Relaxed crystal structures

AcTaO4 (C2/c), relaxed in r2SCAN:
{"group": "I2/a", "cell": {"a": 5.35, "b": 11.943, "c": 5.679, "beta": 92.63}, "sites": [["Ac", "4e", 0.25, 0.6289, 0], ["Ta", "4e", 0.25, 0.1087, 0], ["O", "8f", 0.0734, 0.0347, 0.236], ["O", "8f", 0.4864, 0.2029, 0.1437]]}
